Relaxed structures: Ta3Zn on amorphous Al2O3

The learned potential PET-MAD made the oxide and the electrode by melting and quenching. DFT then relaxed the atoms toward forces of 0.1 eV/Å.

A periodic stack of oxide and electrode (Al58O87Ta53Zn17), relaxed in r2SCAN:
215
Lattice="10.5 0 0 0 10.5 0 0 0 27.1463" pbc="T T T"
O 9.909 10.239 0.026
O 7.448 8.461 0.129
Al 9.767 3.358 0.493
O 1.722 5.933 0.556
O 6.82 5.709 0.724
Al 0.094 6.386 0.771
O 1.054 3.208 1.135
O 4.147 1.73 1.207
O 3.953 4.63 1.187
O 8.941 1.944 1.342
O 6.4 3.219 1.42
O 9.7 4.957 1.417
O 2.297 9.591 1.45
O 6.562 0.227 1.497
Al 4.778 10.425 1.521
Al 9.788 0.383 1.684
Al 7.15 9.019 1.825
Al 7.262 1.768 1.879
Al 4.713 3.203 1.982
Al 2.629 5.534 1.97
O 0.119 7.723 1.988
O 5.364 8.64 1.961
O 0.711 1.038 2.389
Al 6.854 5.892 2.491
Al 1.664 8.361 2.531
O 8.811 9.626 2.494
O 2.934 7.172 2.669
O 7.671 7.456 2.707
Al 1.17 2.857 2.881
Al 2.259 0.362 2.989
O 4.048 0.073 3.186
Al 9.425 4.726 3.167
Al 4.591 7.621 3.178
O 1.925 4.621 3.349
O 7.701 4.585 3.345
Al 9.296 7.903 3.27
O 5.341 6.04 3.357
O 7.189 1.787 3.611
O 5.09 3.415 3.676
O 2.366 1.966 3.823
O 10.167 3.263 3.787
O 9.836 6.215 3.876
O 1.42 9.492 3.924
Al 6.896 3.41 4.439
O 4.655 8.514 4.693
Al 4.63 4.734 4.789
Al 4.663 10.282 4.827
O 9.492 0.616 5.021
O 9.705 8.325 5.002
Al 7.713 0.964 5.103
Al 2.081 5.083 5.164
O 3.522 6.12 5.15
Al 0.153 9.766 5.252
Al 9.886 2.38 5.356
O 6.226 0.17 5.563
Al 2.568 2.161 5.582
O 8.15 2.665 5.644
Al 9.811 6.588 5.626
O 3.243 3.782 5.652
O 6.106 4.414 5.713
O 3.366 0.541 5.833
O 0.923 2.546 6.131
O 0.861 5.873 6.127
Al 4.226 7.453 6.062
O 8.385 6.007 6.282
O 5.642 6.842 6.826
O 0.867 10.044 6.812
Al 6.883 5.548 6.972
O 3.152 8.352 6.999
Al 2.652 9.975 7.208
Zn 5.815 0.302 7.721
Zn 5.841 3.047 7.765
Zn 1.08 6.162 8.233
Zn 0.831 2.858 8.407
Zn 8.751 2.094 8.662
Zn 5.57 7.452 8.667
Ta 0.539 0.154 8.815
Zn 8.158 10.006 8.863
Ta 3.246 1.052 9.369
Ta 7.114 4.438 9.633
Ta 6.262 1.579 9.908
Ta 4.068 3.782 9.977
Ta 8.041 7.228 9.999
Ta 0.328 8.156 10.052
Ta 9.995 5.133 10.197
Ta 2.954 8.919 10.168
Ta 5.814 9.415 10.476
Ta 1.55 2.785 11.024
Ta 5.285 6.285 11.019
Ta 2.124 6.28 11.207
Ta 8.713 2.571 11.306
Ta 8.883 9.899 11.382
Ta 1.165 0.23 11.702
Ta 3.931 1.183 11.939
Ta 5.983 3.37 11.992
Ta 7.898 5.279 12.137
Ta 9.885 7.166 12.463
Ta 7.135 7.951 12.525
Ta 3.38 4.299 12.576
Ta 4.321 8.457 12.672
Ta 6.588 0.467 12.914
Ta 10.496 4.271 12.933
Ta 1.625 8.538 13.063
Ta 9.925 1.503 13.481
Ta 5.63 5.695 13.893
Ta 2.053 2.419 14.111
Ta 1.656 5.974 14.146
Ta 7.861 3.169 14.186
Ta 8.902 9.417 14.247
Ta 4.966 2.621 14.349
Ta 3.931 10.435 14.717
Ta 8.344 6.263 14.807
Ta 6.18 8.586 14.899
Ta 1.069 10.485 15.13
Zn 3.655 4.649 15.523
Ta 3.398 7.67 15.475
Ta 6.588 0.827 15.817
Ta 10.258 3.951 15.841
Ta 0.168 7.636 15.797
Zn 9.207 1.207 16.068
Ta 6.548 3.814 16.509
Ta 3.583 1.961 16.578
Ta 5.806 6.413 16.687
Ta 8.114 8.375 16.844
Ta 1.748 5.804 17.25
Zn 0.894 1.7 17.281
Ta 1.989 9.187 17.327
Ta 5.185 9.4 17.387
Ta 8.788 5.657 17.682
Zn 10.048 10.048 17.86
Zn 4.119 4.516 17.964
Zn 5.702 1.832 18.215
Ta 8.54 2.634 18.284
Zn 7.553 10.456 18.329
Ta 3.667 7.531 18.528
Ta 0.369 3.976 18.736
Zn 3.548 0.422 18.808
Zn 6.481 4.606 18.93
Ta 0.187 7.424 18.874
Zn 6.764 7.355 18.867
O 1.976 3.848 20.112
Al 2.5 5.582 20.159
O 8.121 2.093 20.376
Al 5.158 9.125 20.446
Al 8.677 5.024 20.466
O 3.668 7.933 20.5
O 6.797 9.965 20.725
O 1.18 6.737 20.819
O 6.907 4.794 20.902
O 9.498 8.35 20.873
O 10.045 3.79 21.013
O 6.259 7.537 21.007
Al 7.79 8.555 21.183
Al 7.033 1.079 21.359
O 0.54 1.469 21.416
O 3.862 5.433 21.44
Al 5.622 5.869 21.417
Al 1.542 3.017 21.559
Al 9.416 2.107 21.669
Al 10.374 7.24 21.88
O 9.26 5.872 22.027
Al 3.105 8.386 22.07
O 4.456 9.571 22.193
O 5.665 1.529 22.305
O 8.485 0.683 22.411
O 2.672 1.863 22.427
O 1.683 9.324 22.547
Al 1.439 0.582 22.619
O 1.552 4.437 22.75
Al 10.24 4.578 22.833
O 7.687 8.563 22.983
Al 4.256 2.13 23.102
Al 3.122 5.268 23.219
O 5.985 5.947 23.211
O 9.747 2.924 23.253
O 3.096 7.147 23.278
O 4.392 3.833 23.468
O 0.086 7.43 23.667
Al 6.544 7.505 23.829
Al 5.117 10.102 23.781
Al 8.323 10.106 23.8
Al 5.935 4.402 24.113
O 0.67 0.283 24.198
O 7.262 3.251 24.178
Al 0.891 8.948 24.219
O 6.717 0.041 24.409
O 5.132 8.403 24.443
O 4.256 1.014 24.53
O 9.692 5.018 24.528
Al 9.08 3.307 24.873
Al 9.367 6.687 24.86
O 9.389 9.188 24.916
Al 7.039 1.665 24.995
O 3.114 5.608 25.04
O 8.769 1.327 25.146
Al 3.623 7.391 25.053
O 7.535 6.905 25.184
O 2.225 8.672 25.494
Al 10.428 0.868 25.741
O 5.626 4.665 25.834
O 0.117 2.733 26.043
O 3.321 3.118 26.235
O 6.072 2.137 26.33
Al 4.39 1.581 26.39
O 1.686 0.85 26.519
O 8.408 3.748 26.535
Al 3.933 4.965 26.464
O 4.648 6.921 26.522
O 9.857 7.194 26.528
Al 9.045 8.802 26.604
Al 6.433 7.011 26.717
Al 1.767 2.595 26.797
Al 2.552 9.846 26.846
O 4.248 10.294 26.905
Al 6.746 3.983 27.02

A periodic stack of oxide and electrode (Al58O87Ta53Zn17), relaxed in r2SCAN:
215
Lattice="10.5 0 0 0 10.5 0 0 0 27.6217" pbc="T T T"
Al 3.089 6.086 0.212
O 6.435 3.781 0.26
O 9.244 4.789 0.295
Al 0.529 0.685 0.439
O 6.697 6.265 0.434
Al 5.976 2.074 0.497
O 3.034 4.367 0.516
O 4.207 1.638 0.676
Al 3.766 10.384 0.826
O 1.936 10.055 0.86
Al 2.889 2.787 1.029
O 1.265 6.308 1.012
Al 1.348 8.132 1.083
Al 7.672 4.979 1.216
Al 5.878 7.785 1.171
O 9.974 8.432 1.267
Al 10.367 5.46 1.502
O 4.282 6.843 1.511
O 5.154 9.604 1.639
O 10.345 1.33 1.934
O 6.47 1.601 2.116
O 8.97 6.267 2.313
O 8.274 9.931 2.548
O 6.839 7.791 2.64
O 2.449 2.504 2.725
O 0.408 4.314 2.711
O 2.137 8.044 2.732
Al 8.686 8.139 2.697
Al 6.518 10.359 2.674
O 7.591 4.291 2.835
Al 0.673 2.586 2.892
Al 3.482 6.778 3.125
Al 9.397 0.615 3.405
Al 6.805 2.854 3.514
O 2.876 5.196 3.675
O 5.087 3.123 4.022
Al 8.312 5.652 3.973
O 8.002 1.634 4.087
Al 3.255 3.323 4.189
Al 1.277 8.582 4.161
O 10.403 9.7 4.198
O 0.004 1.837 4.295
Al 1.068 5.152 4.298
O 6.158 9.76 4.272
O 4.462 7.547 4.439
O 8.636 7.546 4.404
Al 6.327 7.791 4.421
O 6.668 5.999 4.783
O 9.774 5.084 4.902
O 1.15 6.922 4.905
O 1.66 3.663 5.162
O 2.369 9.396 5.254
O 3.6 1.863 5.473
O 7.134 3.469 5.532
Al 0.632 2.379 5.848
Al 5.235 2.625 5.811
Al 3.682 8.337 5.834
Al 8.152 1.971 5.888
Al 6.228 10.025 6.022
Al 10.299 10.098 6.046
O 8.764 0.337 6.22
Al 8.526 7.648 6.194
O 6.921 8.386 6.191
Al 2.946 0.403 6.328
O 1.101 0.779 6.428
Al 6.571 5.049 6.359
O 4.516 9.758 6.422
O 6.356 1.279 6.486
O 9.623 3.004 6.589
O 4.951 4.163 6.662
Al 9.567 4.818 6.694
Al 1.062 7.165 6.719
O 10.166 8.379 6.653
O 8.221 5.978 6.812
O 2.789 7.406 7.026
O 0.377 5.747 7.499
Ta 6.154 1.397 8.73
Ta 4.995 3.921 8.742
Zn 3.345 1.175 8.782
Zn 3.672 6.699 8.774
Zn 2.248 3.356 8.916
Zn 2.592 9.343 8.891
Zn 6.503 6.222 9.011
Zn 9.946 3.046 9.09
Zn 7.577 3.875 9.178
Ta 0.606 5.551 9.675
Ta 7.474 9.676 10.022
Zn 9.806 0.782 10.05
Ta 4.87 10.146 10.64
Ta 3.229 4.986 10.851
Ta 4.104 2.299 11.046
Ta 2.432 7.809 11.026
Ta 5.279 7.433 11.057
Ta 10.242 8.703 11.136
Ta 1.911 0.096 11.226
Ta 7.024 1.971 11.184
Ta 1.146 2.947 11.328
Ta 9.105 4.199 11.378
Ta 8.098 7.02 11.431
Ta 6.274 4.935 11.599
Ta 0.514 6.048 12.351
Ta 7.12 9.405 12.639
Ta 9.965 0.562 12.683
Ta 3.417 6.437 13.163
Ta 4.204 9.137 13.188
Ta 4.683 3.675 13.392
Ta 5.459 0.933 13.493
Zn 2.136 4.179 13.55
Ta 2.363 1.432 13.581
Ta 7.432 3.203 13.644
Ta 1.453 8.934 13.665
Ta 10.298 3.103 13.762
Ta 8.708 5.696 13.869
Ta 6.133 6.781 14.128
Ta 9.238 8.627 14.401
Ta 7.998 0.845 14.887
Ta 0.868 6.002 15.199
Ta 0.255 0.689 15.505
Ta 3.54 7.762 15.544
Ta 3.949 5.024 15.574
Ta 5.072 2.158 15.812
Ta 6.135 9.192 15.768
Ta 3.156 10.432 15.834
Ta 6.821 4.536 15.953
Ta 9.573 3.888 16.109
Ta 1.848 3.157 16.229
Ta 0.831 8.414 16.463
Ta 8.436 6.989 16.624
Ta 8.799 9.861 17.224
Ta 7.957 2.112 17.317
Ta 5.506 6.617 17.251
Zn 2.518 6.287 17.569
Ta 4.88 3.816 17.904
Ta 5.824 0.512 17.952
Ta 10.42 5.411 18.041
Zn 1.043 10.481 18.045
Ta 3.157 1.603 18.078
Ta 4.025 8.916 18.183
Ta 0.103 2.51 18.41
Zn 7.55 5.13 18.616
Ta 6.836 8.428 18.715
Zn 9.959 7.959 18.844
Zn 2.344 4.202 19.045
Zn 8.083 0.362 19.628
Zn 7.128 2.79 19.591
O 3.366 8.354 20.009
Zn 4.687 2.041 20.085
Al 0.163 0.583 20.366
O 0.403 2.366 20.582
O 6.66 7.607 20.677
Al 4.827 7.565 20.841
O 2.118 5.03 20.9
Al 6.279 4.898 20.982
O 0.843 9.566 20.991
Al 0.756 6.179 21.25
O 6.026 3.106 21.271
O 4.737 5.765 21.311
O 9.232 0.28 21.493
Al 2.494 9.006 21.478
O 9.721 7.281 21.562
Al 7.936 7.159 21.835
Al 9.831 9.085 22.009
Al 0.805 3.111 22.144
Al 3.435 4.704 22.104
O 1.882 7.415 22.116
O 4.414 8.676 22.184
O 7.332 5.575 22.43
O 7.001 0.762 22.55
O 2.522 3.137 22.579
O 0.263 4.815 22.635
O 8.083 8.608 22.822
Al 6.019 2.244 22.87
O 2.529 10.227 22.889
Al 8.712 1.43 23.018
O 0.003 1.814 23.199
O 4.826 3.673 23.36
O 7.666 2.945 23.471
Al 4.236 9.797 23.539
O 4.652 1.134 23.556
O 0.007 9.459 23.584
Al 7.24 9.891 23.625
O 3.31 5.649 23.697
Al 2.512 7.188 23.73
Al 1.159 0.336 23.924
Al 3.462 2.397 23.905
Al 7.547 4.637 23.961
Al 0.196 5.338 24.306
O 8.397 0.39 24.59
O 0.927 6.933 24.584
O 3.415 8.43 24.592
O 5.866 9.544 24.659
O 2.047 1.61 24.797
Al 4.421 4.806 24.825
O 9.009 5.116 24.875
Al 0.103 8.489 25.046
O 6.258 4.917 25.185
O 3.516 3.404 25.463
O 1.288 9.722 25.634
O 0.735 4.235 25.657
Al 1.902 2.919 25.982
O 9.347 8.056 26.09
Al 2.808 8.989 26.121
Al 8.398 1.06 26.212
O 9.019 2.59 26.329
Al 9.546 4.157 26.306
O 4.305 5.827 26.434
Al 5.947 9.853 26.404
O 6.665 0.968 26.841
O 4.206 9.864 26.795
Al 5.883 5.211 26.906
O 9.492 0.086 27.264
O 2.485 7.771 27.3
O 6.986 8.834 27.496
Al 8.872 8.898 27.486
O 1.54 2.13 27.562

A periodic stack of oxide and electrode (Al58O87Ta53Zn17), relaxed in r2SCAN:
215
Lattice="10.5 0 0 0 10.5 0 0 0 27.6457" pbc="T T T"
O 4.859 2.183 0.038
O 7.05 3.916 0.128
O 10.406 7.16 0.134
Al 6.03 8.366 0.256
Al 5.358 3.878 0.374
O 6.055 10.083 0.398
O 0.636 1.45 0.625
O 7.764 7.946 0.692
Al 2.616 5.169 0.79
O 4.335 8.058 0.842
Al 0.8 3.218 0.868
Al 5.855 1.091 1.132
O 0.837 9.327 1.21
Al 8.072 3.405 1.423
O 2.444 3.516 1.572
O 7.533 1.656 1.651
O 9.818 3.689 1.725
O 1.802 6.322 1.874
Al 0.493 7.591 1.888
Al 1.01 0.391 2.042
O 5.032 3.968 2.147
O 6.192 6.809 2.361
Al 4.581 7.612 2.527
Al 7.865 7.554 2.514
O 4.861 1.353 2.624
O 9.459 6.694 2.573
Al 3.663 2.801 2.679
Al 8.317 0.526 2.776
O 7.749 4.527 2.756
O 2.431 0.946 2.869
O 10.072 0.547 3.003
Al 6.098 5.107 2.976
O 7.811 9.331 2.992
Al 9.542 4.951 3.292
Al 3.861 0.164 3.493
O 3.784 6.381 3.48
O 4.674 9.084 3.49
Al 1.949 6.225 3.726
O 1.052 7.875 3.706
O 0.797 4.774 3.881
O 3.211 3.403 4.295
O 8.154 1.158 4.407
O 7.691 7.344 4.578
O 5.886 5.304 4.676
Al 10.011 0.757 4.817
Al 7.805 9.065 4.795
O 10.488 2.436 5.148
Al 1.487 3.451 5.118
O 8.829 4.808 5.074
Al 0.432 8.69 5.178
O 3.79 0 5.278
Al 4.288 6.064 5.31
O 9.379 9.549 5.286
O 1.086 10.38 5.314
Al 7.398 5.824 5.448
Al 4.955 9.162 5.364
O 2.467 6.088 5.464
O 6.533 9.982 5.614
O 5.569 2.195 5.749
Al 7.026 1.328 5.754
Al 4.105 3.045 5.875
O 4.801 7.595 5.971
Al 9.529 3.607 6.244
Al 2.417 0.497 6.303
O 2.551 2.262 6.338
O 0.227 7.39 6.365
O 0.73 4.322 6.58
O 4.362 4.67 6.588
O 8.26 2.278 6.72
Al 1.36 5.996 6.805
O 6.968 5.674 7.16
O 2.42 9.977 7.708
Al 5.45 4.957 7.983
Ta 10.085 7.427 8.319
Zn 5.668 2.303 8.744
Ta 8.451 2.752 8.694
Ta 8.176 5.401 8.791
Ta 0.538 4.472 9.043
Zn 4.244 9.186 9.134
Ta 1.293 9.311 9.15
Zn 6.508 10.357 9.188
Ta 9.165 9.958 9.298
Ta 2.324 6.573 9.395
Ta 3.381 3.701 9.737
Zn 7.613 7.931 9.692
Zn 2.201 0.808 10.424
Ta 10.133 1.461 10.475
Zn 4.987 6.641 10.475
Ta 6.141 4.255 10.565
Ta 4.664 1.11 10.833
Ta 7.28 1.711 11.109
Ta 9.219 4.114 11.107
Ta 0.074 7.18 11.095
Ta 2.977 8.429 11.325
Ta 5.782 9.067 11.588
Ta 2.527 5.41 11.742
Ta 1.518 2.878 11.827
Ta 7.753 6.529 12.003
Ta 8.469 9.651 11.961
Ta 0.536 10.03 12.502
Ta 4.435 3.079 12.742
Ta 3.14 0.182 12.983
Zn 9.313 2.026 13.085
Ta 7.208 3.899 13.094
Ta 10.316 4.946 13.426
Ta 5.178 6.127 13.418
Ta 6.102 0.606 13.476
Ta 1.958 7.366 13.554
Zn 9.77 7.803 13.761
Ta 7.115 8.292 14.069
Ta 2.507 4.414 14.29
Ta 1.252 1.794 14.362
Ta 4.38 8.765 14.53
Ta 8.017 5.627 15.046
Ta 9.341 0.153 15.057
Ta 7.348 2.258 15.26
Ta 5.233 4.111 15.389
Ta 1.506 9.332 15.355
Ta 3.854 1.153 15.451
Ta 0.575 6.159 15.795
Ta 9.983 3.374 15.898
Zn 8.905 7.951 16.122
Ta 6.461 10.023 16.087
Ta 3.222 6.473 16.158
Ta 5.934 7.045 16.341
Ta 2.626 3.423 16.792
Ta 0.96 1.077 17.018
Ta 3.601 9.249 17.175
Zn 5.563 2.206 17.436
Ta 7.629 4.037 17.443
Ta 8.296 1.14 17.581
Zn 10.046 9.498 17.67
Zn 4.82 4.766 17.98
Zn 7.511 8.546 18.085
Zn 3.391 1.256 18.262
Ta 9.445 5.987 18.258
Ta 1.327 7.595 18.428
Ta 1.579 5.054 18.547
Ta 9.979 3.077 18.715
Zn 4.248 7.142 18.689
Ta 5.613 10.234 18.677
Zn 6.795 6.177 18.896
Zn 9.279 8.256 19.644
Al 7.663 3.606 20.302
O 9.281 2.69 20.586
O 2.166 4.825 20.614
O 1.553 7.771 20.591
O 5.74 9.975 20.719
Al 2.783 6.49 20.847
O 4.358 7.306 20.857
O 6.373 2.457 21.07
Al 9.138 6.279 21.225
O 1.27 2.058 21.401
Al 4.564 8.914 21.532
O 3.06 9.947 21.518
Al 6.633 0.756 21.607
O 7.942 4.956 21.634
O 8.725 8.043 21.635
Al 1.483 9.131 21.633
O 0.138 10.252 21.602
Al 10.04 1.544 21.732
O 3.666 2.499 21.769
Al 2.168 3.54 21.775
O 8.338 0.552 21.934
Al 2.649 1.071 22.041
Al 5.225 3.127 22.341
O 5.285 4.887 22.426
Al 9.154 9.543 22.352
O 2.807 6.336 22.684
O 10.188 6.198 22.791
O 5.779 0.492 23.147
Al 7.036 4.864 23.163
Al 4.623 6.405 23.244
O 4.818 8.343 23.208
O 1.286 8.536 23.304
O 6.956 3.031 23.41
Al 1.286 6.777 23.43
O 10.063 2.249 23.466
O 1.975 0.676 23.642
O 1.986 3.637 23.585
O 6.508 6.397 23.9
O 4.728 2.912 24.149
O 9.522 9.721 24.077
Al 8.538 2.749 24.179
O 8.566 4.531 24.431
Al 5.975 1.665 24.479
Al 1.256 2.107 24.496
Al 9.534 5.959 24.46
Al 0.843 9.896 24.485
Al 5.14 9.511 24.593
Al 3.388 3.868 24.713
O 3.998 5.581 24.868
O 0.704 6.156 25.028
O 7.733 1.413 25.131
O 6.913 9.148 25.082
Al 6.996 7.365 25.239
Al 8.378 10.253 25.347
O 4.876 0.592 25.45
O 0.448 0.936 25.582
O 8.709 7.117 25.594
O 4.135 8.45 25.716
O 2.66 2.592 25.778
O 1.271 9.06 26.014
Al 4.25 6.574 26.373
Al 3.702 1.327 26.566
O 5.99 7.031 26.629
Al 0.975 6.276 26.743
O 9.279 9.77 26.808
Al 2.864 8.804 26.906
O 2.569 6.932 27.016
Al 0.659 10.469 27.097
Al 9.062 8.049 27.171
O 2.758 0.054 27.31
O 1.176 4.638 27.405
O 4.172 5.08 27.52

A periodic stack of oxide and electrode (Al58O87Ta53Zn17), relaxed in r2SCAN:
215
Lattice="10.5 0 0 0 10.5 0 0 0 28.4829" pbc="T T T"
O 7.757 9.611 0.148
O 7.098 1.78 0.305
Al 8.941 5.318 0.313
O 5.494 7.707 0.264
O 4.782 0.177 0.464
Al 1.818 5.52 0.454
Al 4.23 8.956 0.558
Al 6.559 0.195 0.809
Al 3.582 1.532 0.806
O 8.254 3.744 0.831
O 8.018 6.62 0.844
Al 9.576 9.662 0.826
O 0.102 5.09 0.89
O 2.057 7.199 0.93
O 9.764 0.995 1.029
O 0.971 9.622 0.968
Al 6.255 3.34 1.177
O 4.489 2.947 1.278
Al 6.465 6.681 1.518
Al 1.027 0.743 1.629
O 5.746 5.045 1.736
Al 8.726 2.27 1.754
O 2.225 4.622 2.023
O 3.659 9.02 2.227
O 2.59 1.39 2.296
Al 4.039 4.677 2.34
O 9.166 9.175 2.434
O 6.376 10.022 2.508
Al 0.489 4.428 2.603
Al 2.61 7.57 2.556
O 7.147 2.381 2.692
O 10.181 2.794 2.775
O 3.939 6.433 3.021
O 6.616 7.46 3.124
Al 7.674 8.996 3.396
Al 4.781 9.793 3.43
O 0.49 0.324 3.469
O 1.185 7.778 3.555
Al 3.297 2.158 3.742
O 4.195 3.701 3.806
Al 10.453 9.128 3.809
O 4.683 1.012 3.938
Al 6.426 1.605 4.117
O 10.374 5.058 4.075
Al 5.199 7.036 4.201
Al 0.242 1.877 4.275
O 1.801 2.691 4.57
O 8.897 8.542 4.63
O 4.784 8.633 4.68
O 7.465 0.318 4.771
O 6.284 2.909 5.313
Al 1.19 7.2 5.306
Al 4.906 4.068 5.44
O 5.611 5.739 5.358
O 2.229 5.852 5.441
Al 9.871 5.048 5.738
O 0.892 8.947 5.651
O 9.749 1.76 5.758
Al 2.119 4.147 5.785
Al 8.451 0.589 6.225
O 10.158 6.734 6.206
O 8.21 4.739 6.263
Al 8.98 8.069 6.287
O 3.598 3.572 6.405
O 0.531 3.925 6.604
Al 7.281 3.276 6.722
Al 6.729 5.87 6.814
O 7.406 7.519 6.787
O 9.248 9.693 7.005
Al 0.643 9.613 7.27
O 7.599 1.685 7.38
Al 0.071 2.371 7.518
O 1.03 0.84 7.556
O 6.133 4.29 7.597
Zn 5.62 0.077 8.206
Zn 3.832 6.903 8.513
Ta 6.49 8.005 8.615
Zn 3.564 9.396 8.899
Zn 1.067 4.488 9.119
Zn 9.019 5.034 9.256
Ta 5.939 5.254 9.456
Ta 1.06 0.349 9.627
Ta 7.358 1.919 9.565
Zn 4.03 1.562 9.672
Ta 1.486 7.944 9.796
Ta 9.854 2.512 10.324
Ta 8.864 10.151 10.326
Ta 3.35 5.158 10.568
Ta 7.951 7.104 10.742
Ta 4.884 7.881 10.839
Ta 5.967 10.331 10.889
Ta 1.95 2.654 11.185
Ta 7.807 4.177 11.4
Ta 0.257 5.596 11.409
Ta 3.021 10.285 11.635
Ta 5.041 2.934 11.741
Ta 10.346 8.424 11.971
Ta 2.576 7.292 12.279
Ta 0.295 0.643 12.458
Ta 8.051 1.342 12.5
Ta 5.492 5.798 12.511
Ta 7.284 8.692 12.866
Ta 2.641 4.516 13.06
Ta 10.283 3.5 13.211
Ta 8.513 6.097 13.378
Ta 4.604 8.873 13.629
Ta 5.611 1.021 13.668
Ta 2.571 1.714 13.845
Ta 7.356 3.647 14.036
Ta 0.681 6.544 14.278
Ta 1.866 9.351 14.316
Zn 9.558 9.42 14.488
Zn 3.375 6.439 14.841
Ta 4.776 3.786 14.905
Ta 6.061 6.757 15.046
Ta 9.774 1.516 15.109
Ta 6.768 9.601 15.495
Ta 2.036 3.95 15.703
Ta 9.735 4.355 15.908
Ta 4.064 0.55 15.967
Ta 8.995 7.257 15.972
Ta 6.938 1.938 16.145
Ta 3.976 8.427 16.674
Ta 7.026 4.774 16.762
Ta 0.971 9.2 16.834
Ta 1.432 1.436 16.91
Ta 1.329 6.453 17.048
Ta 4.304 5.742 17.32
Ta 8.755 10.323 17.268
Ta 4.192 2.812 17.498
Ta 6.7 7.519 17.548
Ta 9.296 2.535 18.011
Ta 5.846 0.196 18.109
Zn 1.116 3.91 18.323
Ta 9.207 5.312 18.463
Zn 9.735 7.991 18.507
Zn 6.678 2.905 18.78
Zn 2.346 8.21 18.929
Zn 0.296 0.221 19.004
Ta 3.199 0.512 18.997
Zn 4.799 8.573 19.362
Zn 3.448 4.395 19.5
Zn 7.482 9.019 19.523
Zn 8.186 0.921 19.868
O 8.909 5.429 20.446
Al 10.064 4.012 20.917
O 2.877 0.957 21.015
Al 9.753 6.799 21.194
O 3.506 3.863 21.382
O 0.027 8.356 21.523
O 9.077 0.335 21.694
O 0.578 2.564 21.708
O 0.532 5.442 21.655
Al 2.429 2.543 22.044
O 6.3 5.377 22.05
O 8.64 3.366 22.207
O 8.393 7.545 22.292
Al 3.495 0.023 22.427
Al 9.594 1.839 22.401
Al 4.687 4.697 22.398
O 2.684 8.893 22.583
Al 9.049 9.282 22.593
Al 1.9 5.462 22.812
O 3.64 6.122 22.845
Al 1.072 8.37 22.9
Al 7.24 4.118 22.976
Al 7.032 6.71 22.997
O 3.482 1.613 23.323
O 5.621 3.402 23.427
O 2.062 3.78 23.417
O 4.699 9.758 23.433
Al 4.026 7.882 23.468
O 1.163 6.815 23.733
O 5.838 7.695 23.748
O 10.474 9.383 23.834
O 7.788 9.826 23.808
O 9.448 1.696 24.165
O 7.67 5.453 24.178
Al 6.149 9.513 24.361
Al 4.85 2.033 24.49
O 6.272 0.999 24.908
Al 8.095 0.778 25.073
Al 2.379 3.54 25.119
O 10.099 4.705 25.206
O 3.311 7.907 25.151
Al 9.956 2.929 25.394
O 2.26 5.248 25.419
Al 0.682 6.166 25.367
O 9.771 7.291 25.519
Al 10.227 9.087 25.542
O 4.057 3.234 25.696
Al 8.555 5.911 25.689
O 1.155 2.405 25.834
O 3.387 0.552 25.868
O 5.523 9.032 26.102
Al 3.749 9.383 26.062
O 8.757 9.91 26.119
O 8.524 2.286 26.292
O 4.824 6.086 26.45
Al 3.062 6.51 26.368
O 1.045 9.787 26.514
O 7.482 7.254 26.559
Al 1.855 0.899 26.652
Al 5.806 7.452 26.928
Al 4.577 4.375 27.037
O 1.406 6.902 26.975
O 8.502 4.853 27.139
Al 8.335 8.616 27.304
Al 7.706 3.185 27.556
O 6.047 3.795 27.74
O 3.188 8.754 27.659
O 3.128 4.986 27.888
O 9.909 8.39 28.042
Al 1.292 8.439 28.07
O 2.106 1.358 28.347
